Relaxed crystal structures

Rb2TeBr2Cl4 (I4/m), relaxed in r2SCAN+rVV10:
{"group": "I4/m", "cell": {"a": 7.253, "c": 10.567}, "sites": [["Rb", "4d", 0, 0.5, 0.25], ["Te", "2a", 0, 0, 0], ["Br", "4e", 0, 0, 0.2564], ["Cl", "8h", 0.2123, 0.2799, 0]]}

GaTeCl (P213), relaxed in r2SCAN+rVV10:
{"group": "P2_13", "cell": {"a": 6.978}, "sites": [["Ga", "4a", 0.1659, 0.1659, 0.1659], ["Te", "4a", 0.6847, 0.6847, 0.6847], ["Cl", "4a", 0.3476, 0.3476, 0.3476]]}

Zn2GaTe2Cl3 (C2), relaxed in r2SCAN+rVV10:
{"group": "C2", "cell": {"a": 12.741, "b": 5.735, "c": 7.471, "beta": 124.63}, "sites": [["Ga", "2a", 0, 0, 0], ["Zn", "4c", 0.3664, -0.0302, 0.1778], ["Te", "4c", 0.2038, 0.2462, 0.176], ["Cl", "4c", 0.0307, 0.746, 0.2577], ["Cl", "2b", 0, 0.2629, 0.5]]}

Zn2Ga2Te3Cl4 (P1), relaxed in r2SCAN+rVV10:
{"group": "P1", "cell": {"a": 6.879, "b": 6.951, "c": 6.892, "alpha": 98.53, "beta": 96.96, "gamma": 97.79}, "sites": [["Ga", "1a", 0, 0, 0], ["Ga", "1a", 0.4363, 0.7118, 0.875], ["Zn", "1a", 0.8681, 0.4309, 0.7128], ["Zn", "1a", 0.7212, 0.8484, 0.4463], ["Te", "1a", 0.1042, 0.6523, 0.0128], ["Te", "1a", 0.0056, 0.1016, 0.6559], ["Te", "1a", 0.6519, -0.0018, 0.1207], ["Cl", "1a", 0.2077, 0.2172, 0.2199], ["Cl", "1a", 0.5502, 0.4192, 0.8289], ["Cl", "1a", 0.7996, 0.5337, 0.4132], ["Cl", "1a", 0.4096, 0.7897, 0.5645]]}

Zn2GaTe2Cl3 (Cm), relaxed in r2SCAN+rVV10:
{"group": "Cm", "cell": {"a": 20.154, "b": 4.021, "c": 5.87, "beta": 108.14}, "sites": [["Zn", "2a", 0, 0, 0], ["Zn", "2a", 0.8035, 0, 0.7925], ["Ga", "2a", 0.204, 0, 0.188], ["Te", "2a", 0.686, 0, 0.8939], ["Te", "2a", 0.3181, 0, 0.5331], ["Cl", "2a", 0.5006, 0, 0.798], ["Cl", "2a", 0.1031, 0, 0.3137], ["Cl", "2a", 0.9066, 0, 0.1312]]}

Be2AlTe2Cl3 (C2), relaxed in r2SCAN+rVV10:
{"group": "C2", "cell": {"a": 12.307, "b": 5.457, "c": 7.826, "beta": 130.09}, "sites": [["Al", "2a", 0, 0, 0], ["Be", "4c", 0.3945, 0.0173, 0.2049], ["Te", "4c", 0.2086, 0.2794, 0.1325], ["Cl", "4c", 0.0553, 0.7494, 0.27], ["Cl", "2b", 0, 0.324, 0.5]]}

Zn2InTe2Cl3 (C2), relaxed in r2SCAN:
{"group": "C2", "cell": {"a": 13.393, "b": 5.843, "c": 8.206, "beta": 128.97}, "sites": [["In", "2a", 0, 0, 0], ["Zn", "4c", 0.3751, -0.0277, 0.1851], ["Te", "4c", 0.2155, 0.2561, 0.1611], ["Cl", "4c", 0.0445, 0.7171, 0.2639], ["Cl", "2b", 0, 0.2672, 0.5]]}

LiGaTeCl2 (Pmn21), relaxed in r2SCAN:
{"group": "Pmn2_1", "cell": {"a": 4.075, "b": 11.288, "c": 5.927}, "sites": [["Ga", "2a", 0, 0.0831, 0], ["Te", "2a", 0, 0.8809, 0.778], ["Cl", "2a", 0, 0.2342, 0.7661], ["Li", "2a", 0, 0.4438, 0.9618], ["Cl", "2a", 0, 0.5661, 0.6502]]}

LiAlTeCl2 (Pmn21), relaxed in r2SCAN:
{"group": "Pmn2_1", "cell": {"a": 4.083, "b": 11.485, "c": 5.938}, "sites": [["Al", "2a", 0, 0.0901, 0], ["Te", "2a", 0, 0.8892, 0.7817], ["Cl", "2a", 0, 0.2376, 0.7831], ["Li", "2a", 0, 0.4489, 0.9901], ["Cl", "2a", 0, 0.5654, 0.6748]]}

LiGa2Te2Cl3 (Imm2), relaxed in r2SCAN:
{"group": "Imm2", "cell": {"a": 4.089, "b": 19.261, "c": 5.86}, "sites": [["Li", "2a", 0, 0, 0], ["Cl", "2b", 0, 0.5, 0.674], ["Cl", "4d", 0, 0.1104, 0.7618], ["Ga", "4d", 0, 0.2003, -0.0051], ["Te", "4d", 0, 0.3197, 0.7762]]}

LiInTeCl2 (Pmn21), relaxed in r2SCAN:
{"group": "Pmn2_1", "cell": {"a": 4.244, "b": 11.023, "c": 6.288}, "sites": [["In", "2a", 0, 0.0808, 0], ["Te", "2a", 0, 0.8599, 0.7759], ["Cl", "2a", 0, 0.2341, 0.7276], ["Li", "2a", 0, 0.449, 0.877], ["Cl", "2a", 0, 0.5524, 0.5523]]}

LiGaTeCl2 (Pmn21), relaxed in r2SCAN+rVV10:
{"group": "Pmn2_1", "cell": {"a": 4.049, "b": 11.156, "c": 5.832}, "sites": [["Ga", "2a", 0, 0.0844, 0], ["Te", "2a", 0, 0.8785, 0.7822], ["Cl", "2a", 0, 0.237, 0.7607], ["Li", "2a", 0, 0.4409, 0.9658], ["Cl", "2a", 0, 0.5695, 0.6582]]}
